Relaxed structures from a DFT study of a free-standing 0.24 nm thick (100) film of PtAl (P213); 2 atomic layers, both faces Al/Pt-terminated and cut 0.92 Å above the next Al/Pt layer

They can include metastable forms, forms that only their symmetry keeps from distorting, and reference structures, such as a clean host or a free molecule. Many lattices were held, and may come from another functional.

A film (2 Al and 2 Pt atoms), relaxed in PBEsol:
4
Lattice="4.8774 0 0 0 4.8774 0 0 0 15.9" pbc="T T F"
Pt 3.268 1.681 7.95
Al 4.055 4.12 7.95
Al 0.823 1.681 7.95
Pt 1.609 4.119 7.95

A film (2 Al and 2 Pt atoms), relaxed in r2SCAN:
4
Lattice="4.8774 0 0 0 4.8774 0 0 0 15.9" pbc="T T F"
Pt 3.274 1.681 7.95
Al 4.058 4.119 7.95
Al 0.819 1.681 7.95
Pt 1.603 4.119 7.95
